Relaxed structures: Fd-3m LaRu2(100) on Fm-3m SrO(100)

1 cell of LaRu2(100) on 2 of SrO(100), with [01-1] along [001]; the film is strained by −4.9% and −4.9% in the plane and +8.7% along its normal. The learned potential PET-MAD placed the film on the substrate, for up to three pairs of terminations. DFT then relaxed up to 6 Å on each side of the interface, with the rest of the substrate held and the rest of the film rigid, and the same atoms of each slab alone.

The interface (7 La, 14 O, 14 Ru and 14 Sr atoms), relaxed in r2SCAN+rVV10:
49
Lattice="3.6408 3.6408 0 -3.6408 3.6408 0 0 0 44.8" pbc="T T F"
Sr 0 0 6.757
Sr 0 3.641 6.757
O -1.822 5.457 6.828
O 1.819 5.457 6.828
O -0.001 0.001 9.309
Sr -1.82 1.822 9.307
Sr 1.821 1.822 9.307
O -0.001 3.642 9.309
Sr 0 0 11.889
O -1.82 1.82 11.889
O 1.82 1.82 11.889
Sr 0 3.641 11.889
O 0 0 14.463
Sr -1.82 1.82 14.463
Sr 1.82 1.82 14.463
O 0 3.641 14.463
Sr 0 0 17.038
O -1.82 1.82 17.038
O 1.82 1.82 17.038
Sr 0 3.641 17.038
Sr -1.811 1.811 19.583
Sr 1.819 1.822 19.617
O -3.63 3.63 19.612
O -0.003 3.644 19.63
O -1.788 1.787 22.041
Sr -3.597 3.598 22.166
Sr -0.018 3.658 22.212
O -1.818 5.459 22.238
Ru 1.968 5.311 24.14
La 1.617 2.027 24.755
Ru -1.102 3.04 26.017
Ru 0.601 4.742 26.02
La -0.267 0.268 27.027
Ru 0.622 3.018 28.07
Ru -1.277 4.915 28.095
La -2.121 2.124 29.157
Ru 0.608 1.224 30.221
Ru 2.419 3.055 30.219
La -0.312 3.953 31.263
Ru 2.413 4.857 32.315
Ru 0.591 6.689 32.297
La 1.495 2.119 33.351
Ru -1.228 3.044 34.398
Ru 0.667 4.933 34.358
La 3.302 3.932 35.477
Ru 0.522 3.113 36.408
Ru -1.161 4.79 36.408
La 1.44 5.716 37.792
Ru 0.825 1.45 38.076

The strained slab of Fd-3m LaRu2(100) alone (7 La and 14 Ru atoms), relaxed in r2SCAN+rVV10:
21
Lattice="3.6408 3.6408 0 -3.6408 3.6408 0 0 0 26.88" pbc="T T F"
Ru 2.181 5.088 6.52
La 1.694 1.944 6.845
Ru -1.061 3.038 8.205
Ru 0.596 4.694 8.209
La 3.414 3.862 9.171
Ru 0.683 2.953 10.24
Ru -1.242 4.871 10.264
La 1.563 5.715 11.315
Ru 0.65 1.175 12.394
Ru 2.46 3.007 12.392
La -0.271 3.904 13.436
Ru 2.454 4.809 14.488
Ru 0.632 6.64 14.47
La 1.537 2.07 15.524
Ru 0.709 4.884 16.531
Ru -1.186 2.995 16.571
La 3.343 3.883 17.65
Ru 0.564 3.065 18.581
Ru -1.119 4.742 18.581
La 1.481 5.667 19.965
Ru 0.867 1.401 20.249

The interface (7 La, 14 O, 14 Ru and 14 Sr atoms), relaxed in r2SCAN+rVV10:
49
Lattice="3.6408 3.6408 0 -3.6408 3.6408 0 0 0 44.8" pbc="T T F"
Sr 0 0 6.887
Sr 0 3.641 6.887
O -1.822 5.457 6.958
O 1.819 5.457 6.958
O -0.001 0.001 9.439
Sr -1.82 1.822 9.437
Sr 1.821 1.822 9.437
O -0.001 3.642 9.439
Sr 0 0 12.019
O -1.82 1.82 12.019
O 1.82 1.82 12.019
Sr 0 3.641 12.019
O 0 0 14.593
Sr -1.82 1.82 14.593
Sr 1.82 1.82 14.593
O 0 3.641 14.593
Sr 0 0 17.168
O -1.82 1.82 17.168
O 1.82 1.82 17.168
Sr 0 3.641 17.168
Sr -1.809 1.831 19.739
O 3.632 3.632 19.683
Sr -1.831 5.45 19.735
O 0.016 3.655 19.785
Sr -0.049 7.231 22.198
O -1.794 1.847 22.29
O -1.875 5.405 22.304
Sr 0.042 3.68 22.395
Ru -2.087 5.186 24.472
La -1.57 2.074 24.918
Ru 3.431 3.443 25.115
Ru 1.164 3.152 26.44
Ru -0.487 4.806 26.433
La -3.186 4.086 27.631
Ru -0.533 3.096 28.567
Ru 1.361 4.992 28.552
La -1.384 5.884 29.627
Ru -0.486 1.333 30.727
Ru -2.305 3.142 30.745
La 0.432 4.054 31.777
Ru -2.292 4.98 32.798
Ru -0.478 6.786 32.795
La -1.387 2.239 33.809
Ru 1.343 3.139 34.914
Ru -0.486 4.971 34.905
La -3.214 4.052 35.866
Ru -0.507 3.12 36.916
Ru 1.37 5.005 36.922
La -1.396 5.877 37.937

The strained slab of Fd-3m LaRu2(100) alone (7 La and 14 Ru atoms), relaxed in r2SCAN+rVV10:
21
Lattice="3.6408 3.6408 0 -3.6408 3.6408 0 0 0 26.88" pbc="T T F"
La -1.575 2.056 6.752
Ru 3.351 3.353 6.892
Ru -2.146 5.128 6.886
Ru 1.182 3.199 8.582
Ru -0.435 4.821 8.58
La -3.239 4.037 9.618
Ru -0.581 3.053 10.648
Ru 1.37 5.005 10.651
La -1.423 5.846 11.709
Ru -0.52 1.298 12.821
Ru -2.339 3.108 12.839
La 0.398 4.019 13.871
Ru -2.326 4.945 14.892
Ru -0.512 6.751 14.888
La -1.422 2.204 15.902
Ru 1.309 3.105 17.007
Ru -0.52 4.937 16.998
La -3.248 4.018 17.959
Ru -0.541 3.085 19.01
Ru 1.336 4.971 19.016
La -1.431 5.843 20.03

The interface (7 La, 14 O, 14 Ru and 14 Sr atoms), relaxed in r2SCAN+rVV10:
49
Lattice="3.6408 3.6408 0 -3.6408 3.6408 0 0 0 44.8" pbc="T T F"
Sr 0 0 6.776
Sr 0 3.641 6.776
O -1.822 5.457 6.847
O 1.819 5.457 6.847
O -0.001 0.001 9.327
Sr -1.82 1.822 9.326
Sr 1.821 1.822 9.326
O -0.001 3.642 9.327
Sr 0 0 11.907
O -1.82 1.82 11.907
O 1.82 1.82 11.907
Sr 0 3.641 11.907
O 0 0 14.482
Sr -1.82 1.82 14.482
Sr 1.82 1.82 14.482
O 0 3.641 14.482
Sr 0 0 17.056
O -1.82 1.82 17.056
O 1.82 1.82 17.056
Sr 0 3.641 17.056
Sr -1.819 1.82 19.621
O -3.639 3.64 19.637
Sr -1.819 5.461 19.592
O 0.001 3.641 19.651
O 1.822 1.822 21.938
Sr -3.637 3.639 22.241
Sr 0.001 3.642 22.188
O -1.817 1.819 22.424
La -1.811 1.815 24.861
Ru -2.687 4.554 25.905
Ru -0.902 6.336 25.906
La 0.027 3.616 27.012
Ru -0.886 0.887 27.978
Ru -2.71 2.712 27.975
La -1.793 5.436 29.062
Ru -0.885 2.705 30.101
Ru 0.955 4.544 30.096
La -3.613 3.615 31.165
Ru 0.931 2.709 32.199
Ru -0.888 4.519 32.217
La -1.79 1.794 33.276
Ru -2.638 4.588 34.292
Ru -0.892 6.345 34.315
La 0.035 3.627 35.365
Ru 2.816 4.414 36.384
Ru 0.842 6.401 36.38
Ru 1.171 4.742 38.096
Ru -0.636 2.976 38.181
La -1.996 5.218 38.175

The strained slab of Fd-3m LaRu2(100) alone (7 La and 14 Ru atoms), relaxed in r2SCAN+rVV10:
21
Lattice="3.6408 3.6408 0 -3.6408 3.6408 0 0 0 26.88" pbc="T T F"
La -2.175 2.182 6.644
Ru 0.895 0.972 7.813
Ru 2.678 2.763 7.81
La 0.031 3.612 8.857
Ru -0.944 0.943 9.834
Ru -2.716 2.716 9.818
La -1.801 5.441 10.926
Ru -0.892 2.709 11.975
Ru 0.948 4.549 11.97
La 0.023 7.254 13.034
Ru 0.926 2.708 14.069
Ru -0.893 4.518 14.087
La 1.847 5.433 15.146
Ru -2.643 4.587 16.162
Ru -0.897 6.344 16.185
La 0.031 3.626 17.235
Ru 2.812 4.413 18.254
Ru 0.838 6.4 18.25
Ru 1.167 4.74 19.965
La -2 5.217 20.045
Ru -0.64 2.974 20.051
